Relaxed point defects in ZnBe3Se4 (P-43m)

Each is one defect in a periodic cell, named by the atoms that it adds and removes. Nearby atoms may have rearranged, and its site needn't be the most stable one. Unless it was free, the lattice is the bulk crystal's, which may come from another functional.

Sb in place of one Se atom (Be48SbSe63Zn16, atomic moments summing to 0.6 μB), relaxed in r2SCAN:
128
Lattice="10.5863 10.5863 0 10.5863 0 -10.5863 0 10.5863 -10.5863" pbc="T T T"
Be 18.524 18.523 -21.167
Sb 11.993 11.99 -19.754
Se 14.493 14.495 -19.804
Se 17.263 17.264 -19.784
Se 19.785 19.787 -19.758
Se 14.502 11.961 -17.252
Se 11.962 14.498 -17.258
Se 17.259 14.484 -17.275
Se 14.486 17.258 -17.274
Se 19.779 17.258 -17.266
Se 17.261 19.775 -17.267
Se 11.977 9.141 -17.222
Se 9.141 11.976 -17.221
Be 7.938 7.936 -15.873
Zn 10.582 10.583 -15.896
Be 13.225 13.224 -15.877
Zn 15.877 15.876 -15.891
Se 11.962 6.674 -14.495
Se 9.198 9.2 -14.495
Se 14.502 9.199 -14.486
Se 6.674 11.963 -14.496
Se 11.963 11.965 -14.495
Se 17.262 11.975 -14.494
Se 9.198 14.504 -14.487
Se 14.492 14.492 -14.501
Se 19.781 14.499 -14.507
Se 11.974 17.262 -14.494
Se 17.26 17.259 -14.498
Se 14.497 19.779 -14.507
Be 10.58 7.939 -13.231
Be 15.885 7.943 -13.226
Be 7.939 10.582 -13.23
Be 13.231 10.583 -13.234
Be 18.519 10.593 -13.24
Be 10.581 13.232 -13.234
Be 15.872 13.232 -13.234
Be 13.233 15.871 -13.234
Be 18.524 15.88 -13.235
Be 10.59 18.519 -13.24
Be 15.88 18.521 -13.235
Se 11.972 3.944 -12.033
Se 9.195 6.678 -11.974
Se 14.496 6.685 -11.973
Se 6.68 9.193 -11.978
Se 11.974 9.196 -11.974
Se 17.278 9.203 -11.969
Se 3.945 11.971 -12.033
Se 9.198 11.973 -11.972
Se 14.489 11.972 -11.972
Se 19.769 12.007 -11.987
Se 6.686 14.495 -11.977
Se 11.974 14.486 -11.976
Se 17.26 14.492 -11.98
Se 9.205 17.274 -11.965
Se 14.492 17.258 -11.978
Se 12.007 19.77 -11.987
Be 7.92 2.663 -10.569
Zn 10.586 5.284 -10.594
Be 2.663 7.92 -10.569
Be 7.939 7.939 -10.584
Be 13.231 7.938 -10.584
Zn 5.283 10.585 -10.597
Zn 10.587 10.586 -10.594
Zn 15.877 10.584 -10.594
Be 7.936 13.231 -10.585
Be 13.231 13.231 -10.582
Zn 10.587 15.873 -10.593
Zn 15.876 15.874 -10.592
Se 9.151 3.951 -9.199
Se 6.675 6.674 -9.207
Se 11.965 6.676 -9.205
Se 3.952 9.152 -9.199
Se 9.202 9.203 -9.204
Se 14.492 9.202 -9.203
Se 6.674 11.965 -9.206
Se 11.97 11.97 -9.201
Se 17.253 11.971 -9.201
Se 9.2 14.492 -9.203
Se 14.493 14.493 -9.2
Se 11.971 17.253 -9.2
Be 7.919 0.013 -7.922
Be 5.29 2.651 -7.934
Be 10.454 2.691 -7.888
Be 2.651 5.29 -7.935
Be 7.919 5.312 -7.936
Be 13.221 5.286 -7.948
Be 0.013 7.92 -7.923
Be 5.312 7.916 -7.936
Be 10.58 7.937 -7.94
Be 15.871 7.937 -7.94
Be 2.695 10.455 -7.886
Be 7.936 10.581 -7.941
Be 13.231 10.585 -7.94
Be 5.284 13.22 -7.947
Be 10.584 13.23 -7.941
Be 7.937 15.871 -7.939
Se 6.674 3.909 -6.676
Se 3.91 6.671 -6.672
Se 9.195 6.686 -6.672
Se 6.688 9.191 -6.675
Se 11.974 9.194 -6.686
Se 9.195 11.972 -6.683
Se 14.489 11.974 -6.682
Se 11.976 14.486 -6.685
Be 2.65 2.65 -5.292
Be 7.917 2.651 -5.266
Zn 5.299 5.296 -5.295
Zn 10.58 5.299 -5.294
Be 2.651 7.916 -5.265
Be 7.943 7.943 -5.28
Be 13.232 7.934 -5.297
Zn 5.303 10.577 -5.291
Zn 10.585 10.584 -5.307
Zn 15.877 10.584 -5.305
Be 7.935 13.232 -5.297
Zn 10.588 15.875 -5.306
Se 3.913 3.915 -3.918
Se 6.68 6.681 -3.902
Se 9.208 9.209 -3.901
Se 11.969 11.97 -3.92
Be 5.312 2.649 -2.671
Be 2.649 5.313 -2.668
Be 13.248 10.592 -2.672
Be 10.592 13.247 -2.671
Be 7.943 5.301 -2.64
Be 2.682 2.68 -0.147
Zn 10.487 10.492 -0.123
Zn 5.298 5.297 -0.012

Ag in place of one Zn atom (AgBe24Se32Zn7, charge +1, atomic moments summing to 1.4 μB), loosely relaxed in r2SCAN:
64
Lattice="10.5863 0 0 0 10.5863 0 0 0 10.5863" pbc="T T T"
Be 7.908 2.677 0.023
Se 6.662 1.388 1.387
Se 3.907 3.913 1.393
Se 9.195 3.923 1.387
Se 1.386 6.677 1.377
Se 6.672 6.677 1.392
Se 3.908 9.199 1.378
Se 1.43 1.471 1.477
Se 9.113 9.154 1.477
Be 5.293 2.649 2.649
Be 2.644 5.305 2.648
Be 5.28 7.94 2.648
Be 7.905 0.024 2.678
Be 10.56 2.679 2.678
Be 7.935 5.293 2.65
Be 0.029 7.923 2.658
Be 2.661 10.555 2.658
Se 3.91 1.394 3.915
Se 9.199 1.387 3.92
Se 1.398 3.914 3.913
Se 6.678 3.907 3.907
Se 3.911 6.674 3.912
Se 9.191 6.675 3.916
Se 1.392 9.193 3.91
Se 6.669 9.187 3.913
Be 2.642 2.646 5.305
Be 7.937 2.648 5.291
Zn 0.014 5.287 5.288
Zn 5.297 5.287 5.288
Be 2.654 7.93 5.297
Be 7.938 7.943 5.305
Zn 0.004 10.581 5.29
Zn 5.297 10.572 5.288
Se 1.385 1.378 6.679
Se 6.669 1.396 6.675
Se 3.909 3.91 6.672
Se 9.188 3.916 6.675
Se 1.39 6.66 6.659
Se 6.674 6.675 6.672
Se 3.926 9.194 6.659
Se 9.207 9.2 6.679
Be 5.279 2.649 7.942
Be 0.026 2.657 7.926
Be 2.656 5.297 7.93
Be 7.935 5.306 7.942
Be 0.016 7.92 7.922
Be 5.288 7.928 7.93
Be 2.665 10.568 7.921
Be 7.927 10.557 7.924
Se 1.469 9.116 9.114
Se 3.908 1.379 9.199
Se 9.11 1.474 9.151
Se 1.394 3.911 9.19
Se 6.671 3.914 9.188
Se 3.925 6.66 9.196
Se 9.207 6.677 9.2
Se 6.674 9.192 9.191
Be 2.655 2.653 10.558
Zn 0.005 5.288 10.58
Zn 5.297 5.288 10.571
Be 2.663 7.923 10.569
Be 7.931 7.929 10.558
Ag 0.017 10.568 10.563
Zn 5.296 10.58 10.58

Ag in place of one Zn atom (AgBe48Se64Zn15, charge -1), relaxed in r2SCAN:
128
Lattice="10.5863 10.5863 0 10.5863 0 -10.5863 0 10.5863 -10.5863" pbc="T T T"
Be 13.226 13.228 -21.133
Be 18.531 18.533 -21.133
Se 14.506 14.509 -19.781
Se 17.25 17.253 -19.781
Se 12.025 12.028 -19.727
Se 19.731 19.734 -19.728
Be 13.225 10.619 -18.53
Be 10.617 13.228 -18.529
Be 15.875 13.239 -18.518
Be 13.237 15.879 -18.518
Be 18.52 15.883 -18.518
Be 15.879 18.521 -18.517
Be 21.14 18.533 -18.53
Be 18.532 21.142 -18.53
Se 11.973 9.2 -17.274
Se 9.199 11.973 -17.272
Se 14.501 11.979 -17.253
Se 11.981 14.501 -17.255
Se 17.27 14.489 -17.266
Se 14.492 17.267 -17.261
Se 19.779 17.258 -17.252
Se 17.257 19.778 -17.255
Be 13.223 7.95 -15.877
Zn 10.585 10.587 -15.894
Be 7.947 13.225 -15.879
Be 13.238 13.238 -15.874
Be 18.521 13.238 -15.869
Zn 15.881 15.877 -15.885
Be 13.237 18.522 -15.87
Be 18.52 18.522 -15.874
Se 11.967 6.681 -14.49
Se 9.201 9.204 -14.495
Se 14.492 9.206 -14.49
Se 6.678 11.97 -14.49
Se 11.968 11.972 -14.495
Se 17.249 11.974 -14.505
Se 9.202 14.494 -14.491
Se 14.495 14.497 -14.492
Se 19.784 14.51 -14.505
Se 11.973 17.252 -14.505
Se 17.261 17.263 -14.492
Se 14.507 19.787 -14.505
Be 13.223 5.29 -13.222
Be 10.58 7.942 -13.23
Be 15.882 7.949 -13.222
Be 7.939 10.584 -13.23
Be 13.231 10.592 -13.23
Be 18.529 10.619 -13.226
Be 5.286 13.226 -13.223
Be 10.588 13.233 -13.23
Be 15.881 13.238 -13.234
Be 21.14 13.23 -13.226
Be 7.947 15.886 -13.223
Be 13.238 15.883 -13.235
Be 18.52 15.878 -13.234
Be 10.616 18.531 -13.225
Be 15.875 18.521 -13.235
Be 13.227 21.143 -13.225
Se 11.974 3.896 -11.971
Se 9.197 6.68 -11.97
Se 14.487 6.685 -11.967
Se 6.679 9.197 -11.974
Se 11.974 9.199 -11.972
Se 17.276 9.198 -11.971
Se 3.897 11.974 -11.969
Se 9.199 11.973 -11.969
Se 14.493 11.975 -11.97
Se 19.716 12.043 -12.037
Se 6.685 14.488 -11.972
Se 11.976 14.493 -11.974
Se 17.256 14.502 -11.977
Se 9.198 17.276 -11.968
Se 14.501 17.257 -11.974
Se 12.039 19.72 -12.035
Zn 10.588 5.285 -10.592
Be 7.939 7.942 -10.583
Be 13.231 7.942 -10.574
Zn 5.286 10.587 -10.594
Zn 10.587 10.585 -10.592
Zn 15.888 10.585 -10.592
Be 7.939 13.233 -10.575
Be 13.231 13.233 -10.583
Be 18.53 13.229 -10.609
Zn 10.585 15.886 -10.594
Zn 15.88 15.879 -10.592
Be 13.226 18.533 -10.609
Se 9.204 3.903 -9.202
Se 6.678 6.68 -9.201
Se 11.969 6.675 -9.199
Se 3.902 9.207 -9.202
Se 9.203 9.206 -9.201
Se 14.498 9.204 -9.199
Se 6.672 11.972 -9.199
Se 11.967 11.97 -9.201
Se 17.269 11.968 -9.201
Se 9.2 14.5 -9.199
Se 14.492 14.494 -9.201
Se 11.965 17.27 -9.202
Be 7.948 5.289 -7.946
Be 5.287 7.949 -7.946
Be 10.589 7.941 -7.938
Be 7.939 10.592 -7.938
Be 13.231 10.583 -7.938
Be 10.58 13.233 -7.938
Be 15.883 13.225 -7.946
Be 13.223 15.886 -7.946
Se 6.685 3.902 -6.683
Se 3.9 6.686 -6.681
Se 9.199 6.685 -6.681
Se 6.685 9.198 -6.683
Se 11.976 9.197 -6.678
Se 9.197 11.975 -6.675
Se 14.488 11.973 -6.681
Se 11.974 14.487 -6.683
Zn 5.292 5.294 -5.3
Zn 10.585 5.291 -5.3
Be 7.948 7.949 -5.281
Zn 5.292 10.585 -5.3
Zn 10.587 10.585 -5.292
Zn 15.881 10.587 -5.3
Be 13.224 13.225 -5.281
Zn 10.588 15.88 -5.3
Se 3.905 3.909 -3.904
Se 6.678 6.682 -3.904
Se 9.204 9.207 -3.899
Se 11.966 11.968 -3.899
Zn 5.293 5.293 -0.007
Ag 10.582 10.591 -0.028

Ge in place of one Se atom (Be24GeSe31Zn8, charge -2), loosely relaxed in r2SCAN:
64
Lattice="10.5863 0 0 0 10.5863 0 0 0 10.5863" pbc="T T T"
Be 2.602 2.615 0.047
Be 7.943 7.949 0.017
Be 2.625 7.965 -0.001
Zn 0.127 0.12 0.118
Ge 1.437 1.433 1.431
Se 6.663 1.381 1.376
Se 3.938 3.941 1.379
Se 9.174 3.921 1.386
Se 1.373 6.671 1.38
Se 6.679 6.683 1.383
Se 3.916 9.177 1.397
Se 9.19 9.193 1.364
Be 2.606 0.052 2.611
Be 0.028 2.594 2.593
Be 5.273 2.651 2.647
Be 2.649 5.283 2.646
Be 7.937 5.296 2.626
Be 5.284 7.933 2.631
Be 10.568 7.953 2.638
Be 7.95 10.581 2.632
Se 3.939 1.384 3.941
Se 9.173 1.386 3.916
Se 1.391 3.92 3.913
Se 6.689 3.902 3.9
Se 3.905 6.679 3.917
Se 9.196 6.67 3.913
Se 1.4 9.164 3.908
Se 6.681 9.188 3.9
Zn 0.013 10.582 5.243
Be 2.644 2.648 5.278
Be 7.941 2.63 5.292
Zn 0.032 5.286 5.283
Zn 5.297 5.279 5.277
Be 2.623 7.939 5.301
Be 7.944 7.944 5.292
Zn 5.308 10.585 5.295
Se 1.374 1.381 6.671
Se 6.68 1.39 6.68
Se 3.902 3.917 6.673
Se 9.197 3.917 6.669
Se 1.376 6.686 6.686
Se 6.672 6.679 6.674
Se 3.902 9.204 6.679
Se 9.2 9.21 6.671
Be 7.94 0.02 7.945
Be 5.282 2.635 7.93
Be 2.628 5.305 7.937
Be 7.94 5.295 7.94
Be 0 7.947 7.946
Be 5.279 7.947 7.943
Be 2.63 0.003 7.963
Be 10.567 2.64 7.951
Se 3.917 1.403 9.178
Se 9.189 1.365 9.189
Se 1.4 3.914 9.159
Se 6.681 3.901 9.186
Se 3.905 6.685 9.204
Se 9.198 6.672 9.205
Se 1.358 9.187 9.181
Se 6.673 9.197 9.196
Be 7.954 2.637 10.578
Zn 0.012 5.246 10.578
Zn 5.307 5.296 10.582
Zn 5.252 10.585 10.583

Ge in place of one Se atom (Be24GeSe31Zn8, charge +2), loosely relaxed in r2SCAN:
64
Lattice="10.5863 0 0 0 10.5863 0 0 0 10.5863" pbc="T T T"
Be 7.915 2.676 0.04
Zn 10.579 5.291 0.004
Be 2.639 7.902 0.014
Se 6.666 1.393 1.389
Ge 1.444 1.911 1.396
Se 3.824 3.871 1.38
Se 9.172 3.942 1.402
Se 1.368 6.677 1.388
Se 6.667 6.66 1.385
Se 3.945 9.161 1.354
Se 9.203 9.225 1.432
Be 5.279 2.636 2.618
Be 10.569 7.903 2.649
Be 7.919 0.043 2.668
Be 2.597 5.338 2.686
Be 7.908 5.305 2.672
Be 5.318 7.903 2.656
Be 10.477 2.746 2.785
Be 2.939 10.192 2.928
Se 3.778 1.39 3.822
Se 9.178 1.393 3.944
Se 6.647 3.888 3.891
Se 3.908 6.672 3.912
Se 9.171 6.692 3.919
Se 1.355 9.159 3.932
Se 6.675 9.204 3.89
Se 1.36 3.975 3.974
Zn 10.578 0.012 5.307
Be 2.578 2.682 5.338
Be 7.922 2.663 5.295
Zn 5.301 5.286 5.29
Zn 10.529 5.341 5.341
Be 2.659 7.89 5.334
Be 7.925 7.951 5.31
Zn 5.294 10.57 5.276
Se 6.676 1.389 6.644
Se 1.369 1.388 6.687
Se 3.901 3.908 6.669
Se 9.177 3.916 6.693
Se 1.374 6.675 6.711
Se 6.67 6.678 6.678
Se 3.904 9.195 6.656
Se 9.205 9.204 6.686
Be 2.662 0.007 7.892
Be 5.328 2.661 7.888
Be 10.575 2.658 7.92
Be 2.673 5.308 7.93
Be 7.932 5.312 7.949
Be 5.299 7.936 7.93
Be 10.583 7.941 7.944
Be 7.926 10.571 7.921
Se 4.017 1.33 9.092
Se 9.193 1.436 9.22
Se 1.384 3.881 9.204
Se 6.681 3.899 9.198
Se 3.902 6.679 9.201
Se 9.211 6.682 9.21
Se 1.449 9.201 9.193
Se 6.697 9.182 9.189
Be 2.827 2.607 10.324
Zn 10.416 10.385 10.377
Zn 5.295 5.29 10.551
Be 7.933 7.924 10.573
Zn 5.343 10.577 10.575

Ge in place of one Se atom (Be24GeSe31Zn8, charge +4), loosely relaxed in r2SCAN:
64
Lattice="10.5863 0 0 0 10.5863 0 0 0 10.5863" pbc="T T T"
Se 9.146 3.954 1.34
Se 3.937 9.165 1.335
Se 6.684 1.37 1.366
Se 3.866 3.871 1.359
Se 1.362 6.694 1.365
Se 6.656 6.67 1.377
Se 9.193 9.201 1.413
Ge 2.161 2.132 2.132
Be 7.909 0.002 2.625
Be 5.406 2.625 2.621
Be 7.882 5.309 2.633
Be 2.611 5.417 2.623
Be 5.285 7.894 2.631
Be 10.572 7.915 2.626
Be 10.055 3.001 2.998
Be 2.984 10.102 2.982
Se 1.362 3.838 3.836
Se 9.147 1.343 3.95
Se 3.866 1.363 3.868
Se 6.666 3.899 3.897
Se 3.897 6.662 3.902
Se 9.173 6.675 3.868
Se 1.346 9.153 3.934
Se 6.682 9.165 3.852
Be 7.882 2.634 5.305
Zn 5.296 5.289 5.286
Be 2.633 7.889 5.303
Be 7.922 7.925 5.297
Zn 10.58 10.57 5.33
Be 2.611 2.623 5.415
Zn 10.41 5.404 5.4
Zn 5.439 10.393 5.414
Se 1.36 1.368 6.694
Se 6.656 1.379 6.666
Se 3.896 3.904 6.659
Se 9.17 3.871 6.671
Se 1.364 6.658 6.652
Se 6.662 6.67 6.666
Se 3.867 9.178 6.667
Se 9.183 9.189 6.669
Be 5.285 2.632 7.889
Be 10.572 2.633 7.913
Be 2.632 5.307 7.885
Be 7.92 5.3 7.922
Be 5.279 7.922 7.922
Be 10.558 7.926 7.924
Be 2.626 10.581 7.911
Be 7.928 10.568 7.931
Se 3.937 1.337 9.162
Se 9.194 1.415 9.196
Se 1.349 3.938 9.152
Se 6.682 3.853 9.162
Se 3.864 6.669 9.178
Se 9.182 6.671 9.186
Se 1.42 9.184 9.178
Se 6.676 9.174 9.171
Be 2.988 2.986 10.097
Zn 10.36 10.344 10.341
Zn 5.441 5.417 10.39
Be 7.911 2.627 10.584
Zn 10.58 5.333 10.566
Be 2.624 7.917 10.578
Be 7.929 7.934 10.564
Zn 5.352 10.566 10.563

Ge in place of one Se atom (Be24GeSe31Zn8, charge +1, atomic moments summing to 0.6 μB), loosely relaxed in r2SCAN:
64
Lattice="10.5863 0 0 0 10.5863 0 0 0 10.5863" pbc="T T T"
Be 7.932 2.677 0.042
Zn 0.009 5.273 0.002
Be 2.673 7.899 0.007
Se 6.673 1.389 1.385
Se 3.847 3.863 1.384
Se 9.166 3.957 1.403
Se 1.382 6.673 1.382
Se 6.679 6.677 1.385
Se 3.96 9.148 1.355
Se 9.237 9.248 1.424
Ge 1.439 1.571 1.582
Be 5.28 2.635 2.637
Be 2.723 10.423 2.626
Be 7.933 0.047 2.674
Be 10.492 2.721 2.717
Be 2.618 5.306 2.665
Be 7.92 5.313 2.663
Be 0.009 7.92 2.66
Be 5.312 7.921 2.652
Se 3.85 1.383 3.868
Se 1.373 3.943 3.944
Se 6.659 3.898 3.896
Se 3.915 6.67 3.905
Se 9.191 6.693 3.918
Se 1.392 9.178 3.899
Se 6.692 9.202 3.896
Se 9.17 1.406 3.954
Zn 0.009 0.002 5.272
Be 2.621 2.666 5.308
Be 7.92 2.665 5.31
Zn 5.305 5.293 5.293
Zn 10.57 5.325 5.32
Be 2.666 7.926 5.297
Be 7.945 7.954 5.311
Zn 5.3 10.577 5.272
Se 1.382 1.384 6.672
Se 6.675 1.389 6.674
Se 3.916 3.907 6.672
Se 9.191 3.923 6.687
Se 1.397 6.687 6.685
Se 6.684 6.682 6.682
Se 3.926 9.195 6.661
Se 9.223 9.212 6.688
Be 2.674 0.008 7.896
Be 0.005 2.663 7.915
Be 5.31 2.654 7.922
Be 2.665 5.299 7.925
Be 0.01 7.935 7.935
Be 5.311 7.94 7.939
Be 7.952 10.58 7.936
Be 7.944 5.312 7.951
Se 3.957 1.356 9.149
Se 9.235 1.425 9.242
Se 1.389 3.899 9.175
Se 6.688 3.901 9.202
Se 3.925 6.664 9.195
Se 9.222 6.686 9.211
Se 1.459 9.184 9.18
Se 6.713 9.198 9.196
Be 2.718 2.628 10.419
Zn 10.531 10.438 10.432
Zn 5.297 5.274 10.579
Be 7.955 7.939 10.574
Zn 5.321 10.576 10.575

Ge in place of one Se atom (Be24GeSe31Zn8, charge +3, atomic moments summing to 0.5 μB), relaxed in r2SCAN:
64
Lattice="10.5863 0 0 0 10.5863 0 0 0 10.5863" pbc="T T T"
Be 7.927 2.65 0.029
Be 2.631 7.905 0.008
Se 3.968 9.135 1.336
Se 6.671 1.384 1.381
Se 3.769 3.832 1.398
Se 9.205 3.92 1.384
Se 6.664 6.635 1.387
Se 1.359 6.691 1.383
Se 9.181 9.207 1.415
Ge 1.943 1.85 1.844
Be 7.927 0.032 2.647
Be 5.33 2.625 2.621
Be 5.314 7.886 2.646
Be 10.557 7.911 2.64
Be 7.922 5.283 2.654
Be 2.573 5.386 2.692
Be 10.427 2.849 2.846
Be 2.931 10.169 2.875
Se 3.768 1.401 3.828
Se 9.205 1.386 3.918
Se 6.655 3.886 3.884
Se 3.907 6.674 3.908
Se 9.162 6.689 3.899
Se 1.353 9.165 3.914
Se 6.678 9.194 3.867
Se 1.36 3.99 3.987
Zn 10.577 0 5.311
Be 7.922 2.657 5.28
Zn 5.303 5.286 5.282
Be 2.644 7.9 5.313
Be 7.92 7.942 5.305
Zn 5.357 10.478 5.34
Be 2.573 2.695 5.383
Zn 10.479 5.369 5.365
Se 6.664 1.39 6.632
Se 1.36 1.386 6.688
Se 3.908 3.911 6.67
Se 9.163 3.902 6.686
Se 1.363 6.689 6.686
Se 6.661 6.676 6.673
Se 3.876 9.194 6.664
Se 9.195 9.202 6.674
Be 2.632 0.011 7.902
Be 5.314 2.65 7.883
Be 10.557 2.642 7.908
Be 2.644 5.314 7.897
Be 7.92 5.308 7.939
Be 5.286 7.929 7.927
Be 10.569 7.944 7.941
Be 7.922 10.57 7.916
Se 3.969 1.339 9.131
Se 9.181 1.418 9.204
Se 1.353 3.917 9.163
Se 6.679 3.87 9.191
Se 3.876 6.667 9.191
Se 9.195 6.677 9.199
Se 1.436 9.201 9.197
Se 6.683 9.179 9.176
Be 2.931 2.876 10.167
Zn 10.366 10.354 10.35
Zn 5.358 5.345 10.474
Zn 10.577 5.313 10.584
Be 7.922 7.919 10.567
Zn 5.349 10.572 10.569

Ge in place of one Se atom (Be48GeSe63Zn16, atomic moments summing to 1.2 μB), loosely relaxed in r2SCAN:
128
Lattice="10.5863 10.5863 0 10.5863 0 -10.5863 0 10.5863 -10.5863" pbc="T T T"
Se 14.481 14.478 -19.783
Se 17.261 17.262 -19.785
Se 19.795 19.801 -19.774
Ge 11.915 12.048 -19.679
Se 11.981 9.202 -17.285
Se 14.475 11.967 -17.286
Se 17.268 14.483 -17.272
Se 14.492 17.264 -17.266
Se 19.789 17.264 -17.268
Se 17.268 19.78 -17.268
Se 9.155 11.993 -17.236
Se 11.959 14.513 -17.25
Be 7.945 7.939 -15.876
Be 13.23 7.944 -15.872
Zn 10.584 10.597 -15.909
Be 13.214 13.237 -15.881
Be 18.526 13.232 -15.873
Zn 15.882 15.875 -15.89
Be 13.233 18.524 -15.877
Se 11.968 6.676 -14.494
Se 9.209 9.206 -14.503
Se 14.493 9.209 -14.494
Se 6.673 11.969 -14.491
Se 11.96 11.972 -14.497
Se 17.263 11.97 -14.493
Se 9.194 14.51 -14.483
Se 14.493 14.492 -14.502
Se 19.793 14.49 -14.493
Se 11.97 17.271 -14.487
Se 17.268 17.258 -14.5
Se 14.5 19.781 -14.501
Be 7.944 5.29 -13.233
Be 13.23 5.296 -13.229
Be 10.585 7.941 -13.234
Be 15.875 7.946 -13.227
Be 7.946 10.584 -13.235
Be 13.226 10.591 -13.234
Be 18.529 10.592 -13.221
Be 10.58 13.238 -13.232
Be 15.875 13.232 -13.234
Be 13.233 15.874 -13.236
Be 10.587 18.528 -13.229
Be 15.886 18.518 -13.237
Se 11.976 3.889 -11.967
Se 9.203 6.677 -11.974
Se 14.489 6.68 -11.965
Se 6.692 9.19 -11.983
Se 11.975 9.198 -11.974
Se 17.272 9.2 -11.971
Se 3.937 11.954 -12.002
Se 9.198 11.975 -11.97
Se 14.488 11.975 -11.971
Se 19.796 11.98 -11.95
Se 6.68 14.493 -11.969
Se 11.973 14.491 -11.974
Se 17.266 14.488 -11.981
Se 9.198 17.275 -11.964
Se 14.498 17.255 -11.981
Se 11.995 19.774 -11.98
Be 2.728 13.226 -10.658
Be 7.932 2.659 -10.568
Zn 10.583 5.283 -10.585
Be 7.944 7.937 -10.582
Be 13.227 7.939 -10.577
Be 18.527 7.947 -10.581
Zn 0.035 10.57 -10.591
Zn 5.31 10.576 -10.595
Zn 10.586 10.587 -10.592
Zn 15.878 10.585 -10.594
Be 7.939 13.233 -10.58
Be 13.231 13.234 -10.58
Zn 10.584 15.878 -10.592
Zn 15.881 15.873 -10.592
Be 13.243 18.507 -10.588
Se 9.143 3.962 -9.195
Se 6.671 6.682 -9.203
Se 11.962 6.678 -9.198
Se 3.95 9.158 -9.221
Se 9.201 9.205 -9.2
Se 14.491 9.205 -9.2
Se 6.679 11.969 -9.201
Se 11.968 11.972 -9.199
Se 17.254 11.972 -9.199
Se 9.2 14.496 -9.2
Se 14.491 14.497 -9.198
Se 11.97 17.26 -9.204
Be 2.72 10.508 -7.982
Be 7.932 0.017 -7.926
Be 5.289 2.651 -7.933
Be 10.496 2.702 -7.927
Be 2.645 5.294 -7.937
Be 7.913 5.316 -7.929
Be 13.214 5.293 -7.929
Be 0.005 7.939 -7.939
Be 5.306 7.925 -7.936
Be 10.578 7.941 -7.933
Be 15.875 7.941 -7.938
Be 7.939 10.585 -7.936
Be 13.23 10.587 -7.937
Be 5.292 13.222 -7.94
Be 10.584 13.232 -7.938
Be 7.94 15.877 -7.936
Se 6.662 3.915 -6.669
Se 3.899 6.685 -6.674
Se 9.187 6.695 -6.666
Se 6.68 9.201 -6.676
Se 11.974 9.197 -6.68
Se 9.197 11.974 -6.677
Se 14.488 11.975 -6.677
Se 11.976 14.488 -6.682
Be 2.645 2.646 -5.286
Be 7.92 2.657 -5.27
Zn 5.282 5.302 -5.291
Zn 10.578 5.312 -5.288
Be 7.935 7.95 -5.276
Zn 5.287 10.593 -5.304
Zn 10.585 10.586 -5.3
Zn 15.879 10.585 -5.303
Zn 10.588 15.875 -5.3
Se 3.902 3.912 -3.903
Se 6.668 6.685 -3.899
Se 9.203 9.211 -3.898
Se 11.97 11.966 -3.908
Be 5.304 2.649 -2.657
Be 13.239 10.577 -2.66
Be 0.002 2.639 -2.642
Be 7.935 5.303 -2.638
Zn 5.289 5.29 -0.002
